Relaxed structures: RaCaScSbO6

In RaCaScSbO6, every Sb atom was replaced by P, Nb or Bi. Each began in the structure of RaCaScSbO6, and the atoms and the lattice relaxed within its symmetry.

RaCaScSbO6 (F-43m), relaxed in LAK (VASP):
{"group": "F-43m", "cell": {"a": 8.223}, "sites": [["Ca", "4d", 0.25, 0.25, 0.75], ["O", "24f", 0, 0, 0.2575], ["Ra", "4c", 0.25, 0.25, 0.25], ["Sb", "4b", 0, 0, 0.5], ["Sc", "4a", 0, 0, 0]]}

RaCaScPO6 (F-43m), relaxed in PBEsol (VASP):
{"group": "F-43m", "cell": {"a": 7.734}, "sites": [["Ca", "4d", 0.25, 0.25, 0.75], ["O", "24f", 0, 0, 0.2738], ["P", "4b", 0, 0, 0.5], ["Ra", "4c", 0.25, 0.25, 0.25], ["Sc", "4a", 0, 0, 0]]}

RaCaScPO6 (F-43m), relaxed in r2SCAN (VASP):
{"group": "F-43m", "cell": {"a": 7.768}, "sites": [["Ca", "4d", 0.25, 0.25, 0.75], ["O", "24f", 0, 0, 0.2749], ["P", "4b", 0, 0, 0.5], ["Ra", "4c", 0.25, 0.25, 0.25], ["Sc", "4a", 0, 0, 0]]}

RaCaScPO6 (F-43m), relaxed in LAK (VASP):
{"group": "F-43m", "cell": {"a": 7.816}, "sites": [["Ca", "4d", 0.25, 0.25, 0.75], ["O", "24f", 0, 0, 0.2754], ["P", "4b", 0, 0, 0.5], ["Ra", "4c", 0.25, 0.25, 0.25], ["Sc", "4a", 0, 0, 0]]}

RaCaScNbO6 (F-43m), relaxed in PBEsol (VASP):
{"group": "F-43m", "cell": {"a": 8.147}, "sites": [["Ca", "4d", 0.25, 0.25, 0.75], ["Nb", "4b", 0, 0, 0.5], ["O", "24f", 0, 0, 0.2564], ["Ra", "4c", 0.25, 0.25, 0.25], ["Sc", "4a", 0, 0, 0]]}

RaCaScNbO6 (F-43m), relaxed in r2SCAN (VASP):
{"group": "F-43m", "cell": {"a": 8.192}, "sites": [["Ca", "4d", 0.25, 0.25, 0.75], ["Nb", "4b", 0, 0, 0.5], ["O", "24f", 0, 0, 0.2569], ["Ra", "4c", 0.25, 0.25, 0.25], ["Sc", "4a", 0, 0, 0]]}

RaCaScNbO6 (F-43m), relaxed in LAK (VASP):
{"group": "F-43m", "cell": {"a": 8.253}, "sites": [["Ca", "4d", 0.25, 0.25, 0.75], ["Nb", "4b", 0, 0, 0.5], ["O", "24f", 0, 0, 0.257], ["Ra", "4c", 0.25, 0.25, 0.25], ["Sc", "4a", 0, 0, 0]]}

RaCaScBiO6 (F-43m), relaxed in PBEsol (VASP):
{"group": "F-43m", "cell": {"a": 8.31}, "sites": [["Bi", "4b", 0, 0, 0.5], ["Ca", "4d", 0.25, 0.25, 0.75], ["O", "24f", 0, 0, 0.2491], ["Ra", "4c", 0.25, 0.25, 0.25], ["Sc", "4a", 0, 0, 0]]}

RaCaScBiO6 (F-43m), relaxed in r2SCAN (VASP):
{"group": "F-43m", "cell": {"a": 8.346}, "sites": [["Bi", "4b", 0, 0, 0.5], ["Ca", "4d", 0.25, 0.25, 0.75], ["O", "24f", 0, 0, 0.2501], ["Ra", "4c", 0.25, 0.25, 0.25], ["Sc", "4a", 0, 0, 0]]}

RaCaScBiO6 (F-43m), relaxed in LAK (VASP):
{"group": "F-43m", "cell": {"a": 8.408}, "sites": [["Bi", "4b", 0, 0, 0.5], ["Ca", "4d", 0.25, 0.25, 0.75], ["O", "24f", 0, 0, 0.2502], ["Ra", "4c", 0.25, 0.25, 0.25], ["Sc", "4a", 0, 0, 0]]}

RaCaScPO6 (F-43m), held on the lattice of RaCaScSbO6, relaxed in HSE06 (VASP):
{"group": "F-43m", "cell": {"a": 8.155}, "sites": [["Ca", "4d", 0.25, 0.25, 0.75], ["O", "24f", 0, 0, 0.2787], ["P", "4b", 0, 0, 0.5], ["Ra", "4c", 0.25, 0.25, 0.25], ["Sc", "4a", 0, 0, 0]]}

RaCaScPO6 (F-43m), held on the lattice of RaCaScSbO6, relaxed in PBEsol (VASP):
{"group": "F-43m", "cell": {"a": 8.145}, "sites": [["Ca", "4d", 0.25, 0.25, 0.75], ["O", "24f", 0, 0, 0.2771], ["P", "4b", 0, 0, 0.5], ["Ra", "4c", 0.25, 0.25, 0.25], ["Sc", "4a", 0, 0, 0]]}

RaCaScPO6 (F-43m), held on the lattice of RaCaScSbO6, relaxed in r2SCAN (VASP):
{"group": "F-43m", "cell": {"a": 8.172}, "sites": [["Ca", "4d", 0.25, 0.25, 0.75], ["O", "24f", 0, 0, 0.278], ["P", "4b", 0, 0, 0.5], ["Ra", "4c", 0.25, 0.25, 0.25], ["Sc", "4a", 0, 0, 0]]}

RaCaScPO6 (F-43m), held on the lattice of RaCaScSbO6, relaxed in LAK (VASP):
{"group": "F-43m", "cell": {"a": 8.224}, "sites": [["Ca", "4d", 0.25, 0.25, 0.75], ["O", "24f", 0, 0, 0.2784], ["P", "4b", 0, 0, 0.5], ["Ra", "4c", 0.25, 0.25, 0.25], ["Sc", "4a", 0, 0, 0]]}
